Relaxed surfaces of Au5YHf (P4/nmm)

Miller indices refer to the conventional cell with roughly a = 3.6 Å, c = 20.6 Å. A slab's termination, or an adsorbate's site, needn't be the most stable one. Unless it was free, the lattice is the bulk crystal's, which may come from another functional.

A (001) slab with O added as an adsorbate (20 Au, 4 Hf, 1 O and 4 Y atoms), relaxed in r2SCAN with the first 22 atoms held:
29
Lattice="3.6211 3.6211 0 -3.6211 3.6211 0 0 0 34.4903" pbc="T T F"
Au -0.905 2.716 6.54
Au 2.716 2.716 6.54
Au 0.905 0.905 7.802
Au 0.905 4.526 7.802
Y -0.905 2.716 9.374
Y 2.716 2.716 9.374
Au 0.905 0.905 10.956
Au 0.905 4.526 10.956
Au -0.905 2.716 12.461
Au 2.716 2.716 12.461
Hf 0.905 0.905 13.811
Hf 0.905 4.526 13.811
Au -0.905 2.716 15.301
Au 2.716 2.716 15.301
Au 0.905 0.905 16.689
Au 0.905 4.526 16.689
Hf -0.905 2.716 18.179
Hf 2.716 2.716 18.179
Au 0.905 0.905 19.529
Au 0.905 4.526 19.529
Au -0.905 2.716 21.035
Au 2.716 2.716 21.035
Y 0.863 0.905 22.612
Y 0.948 4.526 22.612
Au -0.905 2.769 24.053
Au -0.905 6.283 24.053
Au 0.474 0.905 25.64
O -0.905 4.526 25.562
Au 1.337 4.526 25.64

A (001) slab (20 Au, 4 Hf and 4 Y atoms), relaxed in r2SCAN with the first 22 atoms held:
28
Lattice="3.6211 3.6211 0 -3.6211 3.6211 0 0 0 34.4903" pbc="T T F"
Au -0.905 2.716 6.54
Au 2.716 2.716 6.54
Au 0.905 0.905 7.802
Au 0.905 4.526 7.802
Y -0.905 2.716 9.374
Y 2.716 2.716 9.374
Au 0.905 0.905 10.956
Au 0.905 4.526 10.956
Au -0.905 2.716 12.461
Au 2.716 2.716 12.461
Hf 0.905 0.905 13.811
Hf 0.905 4.526 13.811
Au -0.905 2.716 15.301
Au 2.716 2.716 15.301
Au 0.905 0.905 16.689
Au 0.905 4.526 16.689
Hf -0.905 2.716 18.179
Hf 2.716 2.716 18.179
Au 0.905 0.905 19.529
Au 0.905 4.526 19.529
Au -0.905 2.716 21.035
Au 2.716 2.716 21.035
Y 0.901 0.905 22.616
Y 0.91 4.526 22.616
Au -0.905 2.734 24.195
Au -0.905 6.319 24.195
Au 0.873 0.905 25.453
Au 0.938 4.526 25.453
